Relaxed structures from a DFT study of a neutral As atom on Si's site in clean Si(001)-2×1, with its top two layers of Ge

They can include metastable forms and reference structures, such as a clean host or a free molecule. Learned potentials proposed many of the starting structures, and made any amorphous part.

A slab (AsGe32H32Si191, net moment 1 μB), relaxed in r2SCAN+rVV10 with the first 64 atoms held:
256
Lattice="15.3748 0 0 0 15.3748 0 0 0 32.5" pbc="T T F"
H 1.133 1.922 6
H 2.711 1.922 6
H 4.977 1.922 6
H 6.554 1.922 6
H 8.82 1.922 6
H 10.398 1.922 6
H 12.664 1.922 6
H 14.242 1.922 6
H 1.133 5.766 6
H 2.711 5.766 6
H 4.977 5.766 6
H 6.554 5.766 6
H 8.82 5.766 6
H 10.398 5.766 6
H 12.664 5.766 6
H 14.242 5.766 6
H 1.133 9.609 6
H 2.711 9.609 6
H 4.977 9.609 6
H 6.554 9.609 6
H 8.82 9.609 6
H 10.398 9.609 6
H 12.664 9.609 6
H 14.242 9.609 6
H 1.133 13.453 6
H 2.711 13.453 6
H 4.977 13.453 6
H 6.554 13.453 6
H 8.82 13.453 6
H 10.398 13.453 6
H 12.664 13.453 6
H 14.242 13.453 6
Si 0 1.922 6.968
Si 3.844 1.922 6.968
Si 7.687 1.922 6.968
Si 11.531 1.922 6.968
Si 0 5.766 6.968
Si 3.844 5.766 6.968
Si 7.687 5.766 6.968
Si 11.531 5.766 6.968
Si 0 9.609 6.968
Si 3.844 9.609 6.968
Si 7.687 9.609 6.968
Si 11.531 9.609 6.968
Si 0 13.453 6.968
Si 3.844 13.453 6.968
Si 7.687 13.453 6.968
Si 11.531 13.453 6.968
Si 0 0 8.327
Si 3.844 0 8.327
Si 7.687 0 8.327
Si 11.531 0 8.327
Si 0 3.844 8.327
Si 3.844 3.844 8.327
Si 7.687 3.844 8.327
Si 11.531 3.844 8.327
Si 0 7.687 8.327
Si 3.844 7.687 8.327
Si 7.687 7.687 8.327
Si 11.531 7.687 8.327
Si 0 11.531 8.327
Si 3.844 11.531 8.327
Si 7.687 11.531 8.327
Si 11.531 11.531 8.327
Si 1.922 0 9.683
Si 5.766 0 9.686
Si 9.609 0 9.682
Si 13.453 0 9.686
Si 1.922 3.844 9.682
Si 5.765 3.843 9.687
Si 9.609 3.843 9.682
Si 13.453 3.843 9.687
Si 1.922 7.687 9.682
Si 5.766 7.687 9.686
Si 9.609 7.687 9.681
Si 13.453 7.687 9.686
Si 1.922 11.531 9.682
Si 5.765 11.531 9.687
Si 9.609 11.531 9.682
Si 13.453 11.531 9.687
Si 1.921 1.922 11.04
Si 5.765 1.922 11.047
Si 9.61 1.922 11.038
Si 13.453 1.922 11.047
Si 1.922 5.766 11.038
Si 5.765 5.766 11.046
Si 9.609 5.766 11.038
Si 13.454 5.766 11.047
Si 1.922 9.609 11.038
Si 5.765 9.609 11.046
Si 9.61 9.609 11.037
Si 13.454 9.609 11.046
Si 1.921 13.453 11.04
Si 5.765 13.453 11.047
Si 9.609 13.453 11.038
Si 13.453 13.453 11.047
Si 0.004 1.922 12.403
Si 3.839 1.921 12.402
Si 7.693 1.921 12.401
Si 11.526 1.921 12.401
Si 0.005 5.765 12.402
Si 3.839 5.766 12.401
Si 7.693 5.764 12.4
Si 11.526 5.765 12.4
Si 0.005 9.609 12.402
Si 3.839 9.609 12.401
Si 7.693 9.61 12.4
Si 11.526 9.61 12.4
Si 0.004 13.453 12.403
Si 3.839 13.454 12.402
Si 7.693 13.454 12.401
Si 11.526 13.454 12.401
Si 0.007 0 13.762
Si 3.835 0 13.763
Si 7.694 0 13.761
Si 11.522 0 13.762
Si 0.009 3.844 13.762
Si 3.837 3.844 13.759
Si 7.697 3.843 13.759
Si 11.526 3.844 13.759
Si 0.007 7.687 13.761
Si 3.833 7.688 13.761
Si 7.692 7.687 13.757
Si 11.523 7.688 13.759
Si 0.009 11.53 13.762
Si 3.837 11.531 13.759
Si 7.697 11.531 13.759
Si 11.526 11.532 13.759
Si 1.92 0 15.138
Si 5.765 0 15.105
Si 9.607 0 15.137
Si 13.451 0 15.104
Si 1.925 3.842 15.135
Si 5.768 3.842 15.101
Si 9.613 3.838 15.134
Si 13.454 3.843 15.105
Si 1.919 7.687 15.138
Si 5.764 7.688 15.103
Si 9.606 7.687 15.131
Si 13.45 7.687 15.103
Si 1.925 11.532 15.135
Si 5.768 11.533 15.101
Si 9.613 11.536 15.133
Si 13.454 11.532 15.105
Si 1.924 1.922 16.503
Si 5.767 1.923 16.457
Si 9.612 1.921 16.505
Si 13.455 1.922 16.458
Si 1.922 5.764 16.501
Si 5.761 5.764 16.452
Si 9.61 5.764 16.495
Si 13.455 5.768 16.457
Si 1.921 9.611 16.501
Si 5.761 9.611 16.453
Si 9.609 9.61 16.494
Si 13.455 9.607 16.457
Si 1.924 13.452 16.503
Si 5.767 13.452 16.456
Si 9.612 13.453 16.505
Si 13.455 13.453 16.457
Si 3.87 1.919 17.839
Si 7.665 1.923 17.838
Si 11.558 1.915 17.84
Si 15.353 1.923 17.839
Si 7.666 5.744 17.83
Si 3.867 5.763 17.838
Si 11.55 5.752 17.836
Si 15.351 5.759 17.839
Si 3.867 9.612 17.838
Si 7.665 9.632 17.83
Si 11.549 9.623 17.837
Si 15.351 9.615 17.84
Si 3.87 13.456 17.839
Si 7.665 13.452 17.838
Si 11.558 13.459 17.84
Si 15.353 13.452 17.839
Si 7.609 7.687 19.147
Si 3.897 0 19.203
Si 7.666 0 19.191
Si 11.583 -0.001 19.209
Si 15.355 0 19.194
Si 3.872 3.842 19.195
Si 7.64 3.838 19.213
Si 11.563 3.836 19.2
Si 15.328 3.841 19.206
Si 3.889 7.687 19.192
Si 11.618 7.687 19.178
Si 15.348 7.687 19.185
Si 3.872 11.533 19.195
Si 7.64 11.538 19.213
Si 11.563 11.538 19.2
Si 15.328 11.534 19.206
Si 1.937 0 20.481
Si 9.62 0 20.483
Si 1.916 3.843 20.483
Si 9.607 3.83 20.485
Si 1.929 7.687 20.482
As 9.601 7.687 20.484
Si 1.916 11.533 20.483
Si 9.607 11.544 20.485
Si 5.792 -0.001 20.63
Si 13.482 -0.001 20.635
Si 5.745 3.838 20.639
Si 13.437 3.838 20.639
Si 5.775 7.687 20.638
Si 13.483 7.687 20.649
Si 5.745 11.535 20.639
Si 13.437 11.535 20.639
Si 1.93 1.921 21.815
Si 9.625 1.913 21.826
Si 1.927 5.765 21.813
Si 1.928 9.61 21.811
Si 1.93 13.454 21.817
Si 9.625 13.461 21.828
Si 9.631 5.712 21.868
Si 9.63 9.662 21.866
Si 5.776 1.914 22.017
Si 13.458 1.916 22.019
Si 5.763 5.766 22.012
Si 13.462 5.76 22.016
Si 5.764 9.608 22.011
Si 13.462 9.613 22.016
Si 5.774 13.459 22.018
Si 13.457 13.457 22.019
Ge 3.796 1.785 23.352
Ge 11.483 1.779 23.357
Ge 7.755 2.048 23.353
Ge 0.064 2.055 23.353
Ge 0.064 5.624 23.357
Ge 7.738 5.656 23.354
Ge 3.788 5.904 23.353
Ge 11.497 5.908 23.365
Ge 3.788 9.476 23.352
Ge 11.496 9.469 23.364
Ge 0.066 9.744 23.355
Ge 7.738 9.717 23.355
Ge 0.063 13.313 23.355
Ge 7.754 13.325 23.353
Ge 3.796 13.593 23.354
Ge 11.484 13.598 23.357
Ge 8.675 -0.001 24.197
Ge 2.882 3.841 24.194
Ge 10.591 3.842 24.201
Ge 0.977 7.684 24.192
Ge 8.685 7.686 24.205
Ge 2.882 11.537 24.195
Ge 10.59 11.535 24.201
Ge 0.98 15.371 24.19
Ge 3.342 0.002 25.043
Ge 0.518 3.838 25.045
Ge 8.227 3.851 25.008
Ge 3.34 7.69 25.043
Ge 0.518 11.529 25.044
Ge 8.226 11.521 25.009
Ge 11.031 0.002 25.051
Ge 11.042 7.689 25.062

A slab (AsGe32H32Si191, net moment 1 μB), relaxed in r2SCAN+rVV10 with the first 64 atoms held:
256
Lattice="15.3748 0 0 0 15.3748 0 0 0 32.5" pbc="T T F"
H 1.133 1.922 6
H 2.711 1.922 6
H 4.977 1.922 6
H 6.554 1.922 6
H 8.82 1.922 6
H 10.398 1.922 6
H 12.664 1.922 6
H 14.242 1.922 6
H 1.133 5.766 6
H 2.711 5.766 6
H 4.977 5.766 6
H 6.554 5.766 6
H 8.82 5.766 6
H 10.398 5.766 6
H 12.664 5.766 6
H 14.242 5.766 6
H 1.133 9.609 6
H 2.711 9.609 6
H 4.977 9.609 6
H 6.554 9.609 6
H 8.82 9.609 6
H 10.398 9.609 6
H 12.664 9.609 6
H 14.242 9.609 6
H 1.133 13.453 6
H 2.711 13.453 6
H 4.977 13.453 6
H 6.554 13.453 6
H 8.82 13.453 6
H 10.398 13.453 6
H 12.664 13.453 6
H 14.242 13.453 6
Si 0 1.922 6.968
Si 3.844 1.922 6.968
Si 7.687 1.922 6.968
Si 11.531 1.922 6.968
Si 0 5.766 6.968
Si 3.844 5.766 6.968
Si 7.687 5.766 6.968
Si 11.531 5.766 6.968
Si 0 9.609 6.968
Si 3.844 9.609 6.968
Si 7.687 9.609 6.968
Si 11.531 9.609 6.968
Si 0 13.453 6.968
Si 3.844 13.453 6.968
Si 7.687 13.453 6.968
Si 11.531 13.453 6.968
Si 0 0 8.327
Si 3.844 0 8.327
Si 7.687 0 8.327
Si 11.531 0 8.327
Si 0 3.844 8.327
Si 3.844 3.844 8.327
Si 7.687 3.844 8.327
Si 11.531 3.844 8.327
Si 0 7.687 8.327
Si 3.844 7.687 8.327
Si 7.687 7.687 8.327
Si 11.531 7.687 8.327
Si 0 11.531 8.327
Si 3.844 11.531 8.327
Si 7.687 11.531 8.327
Si 11.531 11.531 8.327
Si 1.922 0 9.683
Si 5.765 0 9.686
Si 9.609 0 9.682
Si 13.453 0 9.686
Si 1.922 3.844 9.682
Si 5.766 3.843 9.687
Si 9.609 3.843 9.682
Si 13.453 3.843 9.687
Si 1.922 7.687 9.682
Si 5.765 7.687 9.686
Si 9.609 7.687 9.681
Si 13.453 7.687 9.686
Si 1.922 11.531 9.682
Si 5.766 11.531 9.687
Si 9.609 11.531 9.682
Si 13.453 11.531 9.687
Si 1.922 1.922 11.039
Si 5.765 1.922 11.047
Si 9.609 1.922 11.038
Si 13.453 1.922 11.047
Si 1.922 5.766 11.038
Si 5.765 5.766 11.046
Si 9.609 5.766 11.037
Si 13.453 5.766 11.046
Si 1.922 9.609 11.038
Si 5.765 9.609 11.046
Si 9.609 9.609 11.037
Si 13.453 9.609 11.046
Si 1.922 13.453 11.04
Si 5.765 13.453 11.047
Si 9.609 13.453 11.038
Si 13.453 13.453 11.047
Si 0.005 1.921 12.402
Si 3.839 1.922 12.403
Si 7.692 1.92 12.401
Si 11.526 1.921 12.401
Si 0.005 5.766 12.401
Si 3.839 5.766 12.402
Si 7.692 5.765 12.4
Si 11.526 5.765 12.4
Si 0.005 9.609 12.401
Si 3.839 9.61 12.402
Si 7.692 9.61 12.4
Si 11.526 9.61 12.4
Si 0.005 13.454 12.402
Si 3.839 13.453 12.403
Si 7.692 13.454 12.401
Si 11.526 13.454 12.401
Si 0.009 0 13.763
Si 3.837 0 13.762
Si 7.696 0 13.762
Si 11.525 0 13.761
Si 0.006 3.844 13.759
Si 3.834 3.845 13.762
Si 7.692 3.843 13.759
Si 11.521 3.844 13.759
Si 0.01 7.687 13.761
Si 3.837 7.688 13.761
Si 7.696 7.687 13.759
Si 11.526 7.688 13.757
Si 0.007 11.53 13.759
Si 3.834 11.53 13.762
Si 7.692 11.531 13.759
Si 11.521 11.532 13.759
Si 1.924 0 15.138
Si 5.767 0 15.104
Si 9.611 0 15.137
Si 13.453 0 15.105
Si 1.919 3.843 15.135
Si 5.765 3.843 15.105
Si 9.605 3.839 15.133
Si 13.451 3.841 15.101
Si 1.924 7.688 15.138
Si 5.768 7.687 15.103
Si 9.612 7.687 15.131
Si 13.454 7.687 15.103
Si 1.919 11.533 15.135
Si 5.765 11.532 15.105
Si 9.605 11.536 15.134
Si 13.451 11.533 15.101
Si 1.92 1.923 16.504
Si 5.763 1.922 16.457
Si 9.607 1.921 16.505
Si 13.452 1.923 16.456
Si 1.922 5.764 16.501
Si 5.763 5.767 16.457
Si 9.609 5.764 16.494
Si 13.457 5.764 16.453
Si 1.922 9.611 16.501
Si 5.763 9.607 16.457
Si 9.609 9.61 16.495
Si 13.457 9.61 16.452
Si 1.92 13.452 16.503
Si 5.763 13.453 16.458
Si 9.607 13.454 16.505
Si 13.452 13.452 16.456
Si 3.865 1.923 17.839
Si 7.66 1.916 17.84
Si 11.554 1.923 17.838
Si 15.348 1.919 17.839
Si 11.553 5.743 17.83
Si 3.867 5.76 17.84
Si 7.669 5.752 17.837
Si 15.352 5.763 17.838
Si 3.867 9.615 17.84
Si 7.668 9.622 17.837
Si 11.553 9.631 17.83
Si 15.351 9.612 17.838
Si 3.865 13.452 17.839
Si 7.66 13.459 17.84
Si 11.554 13.452 17.838
Si 15.348 13.456 17.839
Si 11.61 7.687 19.147
Si 3.864 0 19.194
Si 7.635 0 19.209
Si 11.552 0 19.191
Si 15.321 0 19.203
Si 3.89 3.841 19.206
Si 7.656 3.836 19.2
Si 11.578 3.837 19.213
Si 15.346 3.842 19.195
Si 3.871 7.688 19.185
Si 7.601 7.687 19.178
Si 15.329 7.687 19.192
Si 3.89 11.534 19.206
Si 7.656 11.538 19.199
Si 11.578 11.537 19.212
Si 15.347 11.533 19.195
Si 1.907 0.001 20.481
Si 9.599 -0.001 20.482
Si 1.927 3.843 20.483
Si 9.611 3.83 20.486
Si 1.915 7.688 20.482
As 9.617 7.687 20.484
Si 1.927 11.533 20.483
Si 9.612 11.544 20.485
Si 5.737 0.001 20.635
Si 13.427 0.001 20.63
Si 5.781 3.839 20.639
Si 13.473 3.84 20.639
Si 5.735 7.688 20.65
Si 13.444 7.688 20.638
Si 5.781 11.537 20.639
Si 13.473 11.537 20.639
Si 1.913 1.922 21.816
Si 9.594 1.913 21.828
Si 1.916 5.766 21.812
Si 1.917 9.61 21.813
Si 1.914 13.455 21.815
Si 9.595 13.461 21.826
Si 9.588 5.712 21.868
Si 9.588 9.662 21.867
Si 5.761 1.918 22.02
Si 13.444 1.915 22.017
Si 5.756 5.761 22.016
Si 13.454 5.767 22.011
Si 5.757 9.614 22.016
Si 13.456 9.609 22.011
Si 5.761 13.458 22.019
Si 13.443 13.461 22.017
Ge 0.047 1.781 23.354
Ge 7.735 1.778 23.357
Ge 11.464 2.05 23.353
Ge 3.78 2.059 23.354
Ge 3.778 5.629 23.356
Ge 11.481 5.657 23.356
Ge 0.055 5.899 23.352
Ge 7.722 5.906 23.365
Ge 0.056 9.471 23.353
Ge 7.722 9.467 23.364
Ge 3.778 9.748 23.356
Ge 11.481 9.719 23.354
Ge 3.78 13.318 23.354
Ge 11.464 13.327 23.353
Ge 0.047 13.589 23.353
Ge 7.735 13.596 23.357
Ge 2.863 0.001 24.19
Ge 10.544 0.001 24.197
Ge 0.961 3.838 24.195
Ge 8.627 3.84 24.203
Ge 2.867 7.688 24.192
Ge 10.533 7.689 24.206
Ge 0.961 11.533 24.195
Ge 8.63 11.533 24.199
Ge 3.325 3.843 25.045
Ge 10.992 3.854 25.01
Ge 0.504 7.685 25.043
Ge 3.325 11.534 25.045
Ge 10.993 11.523 25.009
Ge 0.502 15.373 25.043
Ge 8.187 -0.001 25.051
Ge 8.177 7.687 25.062

A slab (AsGe32H32Si191, net moment 1 μB), relaxed in r2SCAN+rVV10 with the first 64 atoms held:
256
Lattice="15.3748 0 0 0 15.3748 0 0 0 32.5" pbc="T T F"
H 1.133 1.922 6
H 2.711 1.922 6
H 4.977 1.922 6
H 6.554 1.922 6
H 8.82 1.922 6
H 10.398 1.922 6
H 12.664 1.922 6
H 14.242 1.922 6
H 1.133 5.766 6
H 2.711 5.766 6
H 4.977 5.766 6
H 6.554 5.766 6
H 8.82 5.766 6
H 10.398 5.766 6
H 12.664 5.766 6
H 14.242 5.766 6
H 1.133 9.609 6
H 2.711 9.609 6
H 4.977 9.609 6
H 6.554 9.609 6
H 8.82 9.609 6
H 10.398 9.609 6
H 12.664 9.609 6
H 14.242 9.609 6
H 1.133 13.453 6
H 2.711 13.453 6
H 4.977 13.453 6
H 6.554 13.453 6
H 8.82 13.453 6
H 10.398 13.453 6
H 12.664 13.453 6
H 14.242 13.453 6
Si 0 1.922 6.968
Si 3.844 1.922 6.968
Si 7.687 1.922 6.968
Si 11.531 1.922 6.968
Si 0 5.766 6.968
Si 3.844 5.766 6.968
Si 7.687 5.766 6.968
Si 11.531 5.766 6.968
Si 0 9.609 6.968
Si 3.844 9.609 6.968
Si 7.687 9.609 6.968
Si 11.531 9.609 6.968
Si 0 13.453 6.968
Si 3.844 13.453 6.968
Si 7.687 13.453 6.968
Si 11.531 13.453 6.968
Si 0 0 8.327
Si 3.844 0 8.327
Si 7.687 0 8.327
Si 11.531 0 8.327
Si 0 3.844 8.327
Si 3.844 3.844 8.327
Si 7.687 3.844 8.327
Si 11.531 3.844 8.327
Si 0 7.687 8.327
Si 3.844 7.687 8.327
Si 7.687 7.687 8.327
Si 11.531 7.687 8.327
Si 0 11.531 8.327
Si 3.844 11.531 8.327
Si 7.687 11.531 8.327
Si 11.531 11.531 8.327
Si 1.922 0 9.683
Si 5.766 -0.001 9.686
Si 9.609 -0.001 9.681
Si 13.453 0 9.687
Si 1.922 3.843 9.682
Si 5.765 3.843 9.686
Si 9.609 3.843 9.681
Si 13.453 3.843 9.687
Si 1.922 7.688 9.682
Si 5.766 7.688 9.686
Si 9.609 7.688 9.681
Si 13.453 7.688 9.687
Si 1.922 11.531 9.683
Si 5.765 11.532 9.686
Si 9.609 11.532 9.681
Si 13.452 11.531 9.687
Si 1.922 1.923 11.04
Si 5.764 1.922 11.046
Si 9.61 1.922 11.038
Si 13.453 1.923 11.048
Si 1.921 5.765 11.038
Si 5.764 5.766 11.045
Si 9.611 5.765 11.035
Si 13.454 5.765 11.047
Si 1.922 9.608 11.04
Si 5.764 9.61 11.046
Si 9.61 9.61 11.038
Si 13.453 9.608 11.048
Si 1.921 13.453 11.039
Si 5.765 13.453 11.048
Si 9.61 13.453 11.039
Si 13.453 13.453 11.047
Si 0.005 1.921 12.403
Si 3.84 1.921 12.404
Si 7.692 1.917 12.399
Si 11.525 1.92 12.403
Si 0.005 5.765 12.403
Si 3.838 5.766 12.4
Si 7.693 5.765 12.395
Si 11.526 5.766 12.4
Si 0.005 9.61 12.403
Si 3.84 9.61 12.404
Si 7.692 9.615 12.398
Si 11.525 9.611 12.403
Si 0.005 13.452 12.402
Si 3.838 13.454 12.401
Si 7.693 13.453 12.4
Si 11.526 13.453 12.401
Si 0.006 -0.001 13.761
Si 3.832 -0.001 13.763
Si 11.523 -0.001 13.763
Si 0.01 3.843 13.761
Si 3.833 3.847 13.761
Si 7.698 3.843 13.752
Si 11.53 3.846 13.761
Si 0.006 7.687 13.76
Si 3.829 7.685 13.762
Si 7.694 7.687 13.75
Si 11.527 7.685 13.761
Si 0.01 11.532 13.762
Si 3.835 11.533 13.761
Si 7.697 11.532 13.762
Si 11.527 11.533 13.761
Si 7.694 15.373 13.761
Si 1.923 3.841 15.14
Si 5.773 3.826 15.098
Si 9.607 3.825 15.131
Si 13.456 3.841 15.107
Si 1.917 7.69 15.14
Si 5.77 7.704 15.098
Si 9.601 7.706 15.13
Si 13.453 7.69 15.106
Si 1.924 11.533 15.138
Si 5.766 11.536 15.101
Si 9.613 11.536 15.135
Si 13.455 11.533 15.105
Si 1.918 15.373 15.139
Si 5.763 15.37 15.102
Si 9.607 15.37 15.135
Si 13.453 15.373 15.105
Si 5.713 5.765 16.423
Si 1.919 1.919 16.505
Si 5.758 1.914 16.46
Si 9.618 1.913 16.508
Si 13.456 1.919 16.458
Si 1.918 5.765 16.5
Si 9.661 5.766 16.469
Si 13.455 5.766 16.452
Si 1.918 9.612 16.505
Si 5.757 9.618 16.459
Si 9.617 9.618 16.507
Si 13.455 9.612 16.458
Si 1.92 13.453 16.506
Si 5.763 13.453 16.459
Si 9.611 13.453 16.508
Si 13.454 13.453 16.458
Si 3.863 1.914 17.843
Si 7.664 1.911 17.828
Si 11.562 1.913 17.843
Si 15.35 1.922 17.844
As 7.661 5.763 17.841
Si 15.348 5.763 17.846
Si 3.862 9.612 17.843
Si 7.662 9.625 17.825
Si 11.561 9.612 17.843
Si 15.349 9.614 17.844
Si 7.662 13.45 17.838
Si 3.866 13.455 17.841
Si 11.558 13.456 17.842
Si 15.349 13.45 17.842
Si 3.855 5.768 17.859
Si 11.569 5.769 17.86
Si 3.864 3.836 19.196
Si 11.567 3.835 19.196
Si 15.328 3.842 19.208
Si 3.884 7.695 19.209
Si 7.666 7.74 19.235
Si 11.586 7.696 19.211
Si 15.348 7.689 19.195
Si 3.866 11.534 19.198
Si 7.639 11.534 19.215
Si 11.558 11.535 19.198
Si 15.326 11.533 19.209
Si 3.89 15.371 19.21
Si 7.663 15.37 19.203
Si 11.581 15.371 19.212
Si 15.349 15.373 19.196
Si 7.647 3.79 19.25
Si 1.927 -0.001 20.488
Si 1.913 3.844 20.491
Si 9.626 3.851 20.5
Si 1.923 7.688 20.491
Si 9.631 7.679 20.498
Si 1.912 11.533 20.489
Si 9.604 11.533 20.487
Si 9.618 15.373 20.49
Si 13.477 -0.001 20.64
Si 5.727 3.85 20.647
Si 13.437 3.844 20.642
Si 5.77 7.68 20.646
Si 13.479 7.688 20.643
Si 5.74 11.532 20.637
Si 13.432 11.532 20.639
Si 5.785 15.372 20.637
Si 1.921 1.921 21.816
Si 9.603 1.919 21.818
Si 1.921 5.766 21.82
Si 9.607 5.765 21.836
Si 1.917 9.611 21.817
Si 9.599 9.613 21.815
Si 1.921 13.453 21.822
Si 9.609 13.452 21.824
Si 5.77 1.917 22.017
Si 13.455 1.92 22.018
Si 5.766 5.766 22.032
Si 13.454 5.765 22.021
Si 5.766 9.613 22.018
Si 13.45 9.611 22.018
Si 5.766 13.452 22.019
Si 13.454 13.452 22.021
Ge 3.786 1.789 23.349
Ge 11.473 1.79 23.348
Ge 3.783 9.472 23.349
Ge 11.466 9.475 23.346
Ge 0.06 2.054 23.353
Ge 7.746 2.056 23.355
Ge 0.059 5.626 23.355
Ge 7.745 5.628 23.364
Ge 3.78 5.904 23.357
Ge 11.478 5.905 23.36
Ge 0.055 9.743 23.355
Ge 7.742 9.741 23.354
Ge 0.058 13.312 23.357
Ge 7.743 13.313 23.354
Ge 3.787 13.592 23.353
Ge 11.475 13.592 23.356
Ge 2.876 3.844 24.197
Ge 10.562 3.846 24.192
Ge 0.967 7.685 24.194
Ge 8.654 7.687 24.2
Ge 2.879 11.533 24.189
Ge 10.557 11.536 24.189
Ge 0.97 15.371 24.194
Ge 8.654 15.369 24.191
Ge 3.333 0.004 25.038
Ge 11.011 0.007 25.034
Ge 0.515 3.839 25.041
Ge 8.205 3.838 25.044
Ge 3.328 7.692 25.042
Ge 11.014 7.696 25.041
Ge 0.52 11.526 25.042
Ge 8.201 11.527 25.038
